Relaxed structures: Pa-3 CoS2(100) on I41/amd BaCu2O2(001)

1 cell of CoS2(100) on 1 of BaCu2O2(001), with [001] along [100]; the film is strained by +3.4% and +3.4% in the plane and −3.8% along its normal. The learned potential PET-MAD placed the film on the substrate, for up to three pairs of terminations. DFT then relaxed up to 6 Å on each side of the interface, with the rest of the substrate held and the rest of the film rigid, and the same atoms of each slab alone.

The interface (8 Ba, 10 Co, 16 Cu, 16 O and 20 S atoms), relaxed in r2SCAN+rVV10:
70
Lattice="5.6927 0 0 0 5.6927 0 0 0 46.08" pbc="T T F"
Ba 2.846 5.625 7.034
O 5.657 0.018 7.07
Cu 5.679 1.822 7.1
O 2.84 2.892 7.45
Cu 1.48 2.893 8.643
Cu 4.196 2.895 8.649
Ba 5.687 0.007 9.674
O 5.687 2.953 9.711
O 2.843 0.006 9.752
Cu 2.845 1.444 10.91
Cu 2.845 4.246 10.898
O 2.846 2.846 12.11
Ba 0 2.846 12.214
O 0 0 12.318
Cu 1.423 0 13.467
Cu 4.269 0 13.467
O 2.846 0 14.617
Ba 2.846 2.846 14.721
O 0 2.846 14.825
Cu 0 1.423 15.974
Cu 0 4.269 15.974
O 0 0 17.124
Ba 2.846 0 17.228
O 2.846 2.846 17.331
Cu 1.423 2.846 18.481
Cu 4.269 2.846 18.481
O 0 2.846 19.631
Ba 0 0 19.734
O 2.846 0 19.838
Cu 2.839 1.41 21.021
Cu 2.84 4.288 21.027
O 2.842 2.849 22.162
Ba 5.686 2.818 22.276
O 0.05 5.676 22.265
Cu 1.517 5.68 23.342
Cu 4.324 5.68 23.399
O 2.906 0.077 24.488
O 0.206 3.234 24.725
Ba 2.842 2.77 24.854
Cu 0.245 4.865 25.488
S 0.93 0.382 27.172
S 3.794 4.566 27.287
Co 3.09 0.98 27.909
Co 0.221 3.936 27.889
S 5.301 1.689 28.268
S 2.466 3.273 28.358
S 2.446 0.418 29.991
S 5.312 4.51 29.974
Co 0.228 1.036 30.541
Co 3.067 3.882 30.563
S 3.686 1.659 31.143
S 0.839 3.27 31.145
S 0.849 0.417 32.675
S 3.696 4.512 32.675
Co 3.071 1.042 33.256
Co 0.225 3.888 33.256
S 5.293 1.666 33.837
S 2.447 3.264 33.837
S 2.447 0.417 35.323
S 5.293 4.512 35.323
Co 0.225 1.042 35.904
Co 3.071 3.888 35.904
S 3.696 1.666 36.485
S 0.849 3.264 36.485
S 0.849 0.417 37.972
S 3.696 4.512 37.972
Co 3.071 1.042 38.553
Co 0.225 3.888 38.553
S 5.293 1.666 39.134
S 2.447 3.264 39.134

The strained slab of Pa-3 CoS2(100) alone (10 Co and 20 S atoms), relaxed in r2SCAN+rVV10:
30
Lattice="5.6927 0 0 0 5.6927 0 0 0 25.6" pbc="T T F"
S 0.975 0.385 6.782
S 3.822 4.554 6.783
Co 3.101 0.969 7.471
Co 0.256 3.97 7.472
S 5.359 1.655 7.871
S 2.513 3.284 7.872
S 2.482 0.416 9.549
S 5.328 4.524 9.549
Co 0.248 1.049 10.109
Co 3.093 3.891 10.11
S 3.71 1.667 10.697
S 0.863 3.273 10.697
S 0.882 0.422 12.219
S 3.728 4.517 12.219
Co 3.104 1.047 12.8
Co 0.257 3.893 12.8
S 5.326 1.671 13.381
S 2.479 3.269 13.381
S 2.479 0.422 14.868
S 5.326 4.517 14.868
Co 0.257 1.047 15.449
Co 3.104 3.893 15.449
S 3.728 1.671 16.029
S 0.882 3.269 16.029
S 0.882 0.422 17.516
S 3.728 4.517 17.516
Co 3.104 1.047 18.097
Co 0.257 3.893 18.097
S 5.326 1.671 18.678
S 2.479 3.269 18.678
